Relaxed crystal structures

HgZn2S3 (Fdd2), relaxed in HSE06:
{"group": "Fdd2", "cell": {"a": 7.905, "b": 23.723, "c": 11.118}, "sites": [["Hg", "16b", 0.0031, 0.1704, 0], ["Zn", "8a", 0, 0, 0.4994], ["Zn", "8a", 0, 0, 0.9996], ["Zn", "16b", 0.0006, 0.1651, 0.4996], ["S", "16b", 0.0011, 0.2575, 0.133], ["S", "16b", 0.0139, 0.4202, 0.6227], ["S", "16b", 0.0157, 0.0825, 0.618]]}

AgZn2GaS4 (I-42m), relaxed in HSE06:
{"group": "I-42m", "cell": {"a": 5.585, "c": 10.683}, "sites": [["Ag", "2a", 0, 0, 0], ["Ga", "2b", 0, 0, 0.5], ["Zn", "4d", 0, 0.5, 0.25], ["S", "8i", 0.2692, 0.2692, 0.1291]]}

Zn2PBr (Pna21), relaxed in HSE06:
{"group": "Pna2_1", "cell": {"a": 7.121, "b": 8.105, "c": 6.7}, "sites": [["P", "4a", 0.0963, 0.1246, 0], ["Br", "4a", 0.4126, 0.1252, 0.5015], ["Zn", "4a", 0.4059, 0.1584, 0.9148], ["Zn", "4a", 0.049, 0.0873, 0.3352]]}

Zn4PS2Br (I-42m), relaxed in HSE06:
{"group": "I-42m", "cell": {"a": 5.559, "c": 11.24}, "sites": [["Br", "2a", 0, 0, 0], ["P", "2b", 0, 0, 0.5], ["S", "4d", 0, 0.5, 0.25], ["Zn", "8i", 0.2802, 0.2802, 0.1335]]}

Zn4PS2Cl (I-42m), relaxed in HSE06:
{"group": "I-42m", "cell": {"a": 5.488, "c": 11.2}, "sites": [["Cl", "2a", 0, 0, 0], ["P", "2b", 0, 0, 0.5], ["S", "4d", 0, 0.5, 0.25], ["Zn", "8i", 0.2746, 0.2746, 0.1312]]}

Zn4PS2Br (Pmn21), relaxed in HSE06:
{"group": "Pmn2_1", "cell": {"a": 7.846, "b": 6.878, "c": 6.473}, "sites": [["Br", "2a", 0, 0.8304, 0], ["P", "2a", 0, 0.1633, 0.4979], ["S", "4b", 0.2501, 0.3411, -0.0016], ["Zn", "2a", 0, 0.838, 0.4205], ["Zn", "2a", 0, 0.2125, 0.8486], ["Zn", "4b", 0.2181, 0.3435, 0.361]]}

Zn4PS2Br (I-4), relaxed in HSE06:
{"group": "I-4", "cell": {"a": 5.588, "c": 11.127}, "sites": [["S", "2a", 0, 0, 0], ["P", "2b", 0, 0, 0.5], ["S", "2c", 0, 0.5, 0.25], ["Br", "2d", 0, 0.5, 0.75], ["Zn", "8g", 0.2279, 0.2823, 0.1102]]}

Zn4PSeSCl (I-4), relaxed in HSE06:
{"group": "I-4", "cell": {"a": 5.659, "c": 11.003}, "sites": [["Se", "2a", 0, 0, 0], ["P", "2b", 0, 0, 0.5], ["S", "2c", 0, 0.5, 0.25], ["Cl", "2d", 0, 0.5, 0.75], ["Zn", "8g", 0.24, 0.2849, 0.1153]]}

Zn4PS2I (I-4), relaxed in HSE06:
{"group": "I-4", "cell": {"a": 5.648, "c": 11.35}, "sites": [["S", "2a", 0, 0, 0], ["P", "2b", 0, 0, 0.5], ["S", "2c", 0, 0.5, 0.25], ["I", "2d", 0, 0.5, 0.75], ["Zn", "8g", 0.221, 0.2904, 0.1072]]}

Zn8P2SeS3Br2 (P-4), relaxed in HSE06:
{"group": "P-4", "cell": {"a": 5.642, "c": 11.141}, "sites": [["Se", "1a", 0, 0, 0], ["S", "1d", 0.5, 0.5, 0.5], ["P", "1b", 0, 0, 0.5], ["P", "1c", 0.5, 0.5, 0], ["S", "2g", 0, 0.5, 0.2536], ["Br", "2g", 0, 0.5, 0.7478], ["Zn", "4h", 0.2329, 0.2915, 0.1145], ["Zn", "4h", 0.7296, 0.7819, 0.6087]]}

Zn8P2SeS3Br2 (P1), relaxed in HSE06:
{"group": "P1", "cell": {"a": 7.982, "b": 6.852, "c": 6.511, "alpha": 89.89, "beta": 89.97, "gamma": 89.97}, "sites": [["Se", "1a", 0, 0.833, 0], ["P", "1a", 0.5001, 0.844, -0.0012], ["P", "1a", 0.0006, 0.1795, 0.4984], ["S", "1a", 0.5004, 0.1837, 0.4961], ["Br", "1a", 0.2517, 0.3428, -0.0017], ["S", "1a", 0.7478, 0.3361, -0.0029], ["S", "1a", 0.256, 0.6793, 0.4976], ["Br", "1a", 0.7478, 0.6733, 0.5], ["Zn", "1a", 0.0305, 0.8671, 0.3749], ["Zn", "1a", 0.4727, 0.8683, 0.3503], ["Zn", "1a", 0.244, 0.3449, 0.4195], ["Zn", "1a", 0.7564, 0.298, 0.3566], ["Zn", "1a", 0.5296, 0.1482, 0.8553], ["Zn", "1a", 0.9721, 0.1624, 0.85], ["Zn", "1a", 0.7351, 0.668, 0.9179], ["Zn", "1a", 0.2641, 0.7125, 0.8558]]}
